Relaxed structures: P63/mmc C(0001) on Fm-3m Cu(111)

1 cell of C(0001) on 1 of Cu(111), with [2-1-10] along [10-1]; the film is strained by +2.8% and +2.8% in the plane and +0.4% along its normal. The learned potential PET-MAD placed the film on the substrate, for up to three pairs of terminations. DFT then relaxed up to 6 Å on each side of the interface, with the rest of the substrate held and the rest of the film rigid, and the same atoms of each slab alone.

The interface (C8Cu6), relaxed in r2SCAN+rVV10:
14
Lattice="2.5239 0 0 -1.262 2.1858 0 0 0 38.4" pbc="T T F"
Cu 1.262 0.724 7.482
Cu 0 1.452 9.51
Cu 0.005 0.002 11.543
Cu 1.278 0.728 13.582
Cu 0.044 1.444 15.62
Cu -1.213 2.172 17.631
C 0.017 0.035 20.525
C 0.02 1.491 20.529
C 1.382 0.787 23.86
C 0.122 1.515 23.859
C 0.161 0.094 27.253
C 0.16 1.551 27.253
C 1.406 0.821 30.816
C 0.144 1.549 30.816

The strained slab of P63/mmc C(0001) alone (C8), relaxed in r2SCAN+rVV10:
8
Lattice="2.5239 0 0 -1.262 2.1858 0 0 0 24" pbc="T T F"
C 0.097 0.085 6.729
C 0.094 1.545 6.728
C 1.39 0.836 10.247
C 0.131 1.563 10.247
C 0.168 0.105 13.765
C 0.167 1.563 13.765
C 1.413 0.832 17.328
C 0.151 1.561 17.328
